Relaxed structures from a DFT study of the aqueous cleavage of the Si-O bond of Si(CH3)3-OSi(OH)3 (a cluster model of a silylated oxide or low-k film) by HO2⁻ (keeping its O-O bond); 3 further explicit waters

They can include metastable forms and fragments. Learned potentials proposed many of the starting structures.

The reactants' complex (3 C, 19 H, 9 O and 2 Si atoms, charge -1, singlet), relaxed in B3LYP-D4 in a continuum of water:
33
pbc="F F F"
C 1.465 -2.633 -2.321
Si 1.37 -1.057 -1.327
C 2.245 -1.254 0.311
C 2.077 0.38 -2.282
O -0.238 -0.719 -1.053
Si -1.39 -0.804 0.102
O -1.48 -2.43 0.436
O -1.08 0.096 1.386
O -2.827 -0.359 -0.589
O -3.515 1.98 0.759
O -3.03 1.649 2.08
O 0.409 2.239 0.971
O -1.639 3.723 0.008
O 0.271 -0.951 3.423
H 1.019 -3.475 -1.767
H 0.927 -2.529 -3.277
H 2.514 -2.89 -2.546
H 3.31 -1.493 0.153
H 2.189 -0.326 0.903
H 1.8 -2.068 0.907
H 2.005 1.313 -1.699
H 3.14 0.207 -2.517
H 1.537 0.528 -3.232
H -2.095 -2.695 1.135
H -2.258 1.015 1.868
H -3.185 0.486 -0.233
H -2.871 2.688 0.459
H 1.074 2.033 0.297
H -0.104 1.386 1.112
H -1.669 4.555 0.504
H -0.835 3.244 0.348
H 1.096 -1.273 3.032
H -0.234 -0.567 2.649

The products' complex (3 C, 19 H, 9 O and 2 Si atoms, charge -1, singlet), relaxed in B3LYP-D4 in a continuum of water:
33
pbc="F F F"
C 2.66 2.497 -0.001
Si 1.195 1.822 0.927
C 1.004 2.575 2.617
C -0.375 1.931 -0.065
O -0.526 -1.822 -0.065
Si 0.278 -1.947 -1.441
O 1.767 -1.229 -1.305
O 0.566 -3.509 -1.931
O -0.519 -1.346 -2.746
O 1.639 0.172 1.091
O 0.615 -0.548 1.84
O -1.105 -4.051 1.298
O -2.96 -0.85 0.091
O -2.645 0.318 -2.34
H 3.59 2.385 0.579
H 2.788 1.987 -0.969
H 2.509 3.571 -0.2
H 1.924 2.453 3.212
H 0.168 2.118 3.169
H 0.798 3.655 2.523
H -1.213 1.434 0.447
H -0.649 2.989 -0.217
H -0.247 1.466 -1.055
H 1.871 -0.701 -0.484
H 1.186 -4.019 -1.389
H -1.255 -0.701 -2.6
H 0.141 -1.069 1.091
H -1.493 -4.669 0.661
H -0.888 -3.238 0.761
H -2.04 -1.258 0.042
H -3.573 -1.6 0.074
H -2.346 1.225 -2.176
H -2.866 -0.042 -1.441

An intermediate (3 C, 19 H, 9 O and 2 Si atoms, charge -1, singlet), relaxed in B3LYP-D4 in a continuum of water:
33
pbc="F F F"
C -0.602 -0.794 -1.618
Si 0.264 0.577 -0.629
C -0.373 1.347 0.979
C 1.867 1.274 -1.335
O 1.21 -0.712 0.362
Si 0.81 -2.049 1.156
O 0.742 -3.392 0.189
O -0.635 -2.021 1.924
O 1.946 -2.335 2.324
O -0.692 3.166 -1.434
O -0.874 1.744 -1.702
O -3.278 1.064 -0.724
O 3.238 0.19 1.934
O -3.026 -1.146 0.931
H 0.175 -1.426 -2.077
H -1.2 -1.445 -0.963
H -1.262 -0.432 -2.419
H 0.47 1.501 1.672
H -1.068 0.654 1.477
H -0.889 2.306 0.842
H 1.722 2.132 -2.007
H 2.546 1.587 -0.525
H 2.389 0.483 -1.9
H 1.482 -3.528 -0.42
H -2.4 1.369 -1.096
H 2.559 -1.587 2.467
H -0.158 3.45 -2.194
H 2.544 0.012 1.249
H -3.587 1.799 -0.175
H -3.472 -1.855 0.444
H 4.081 0.119 1.462
H -3.075 -0.36 0.331
H -1.454 -1.692 1.476
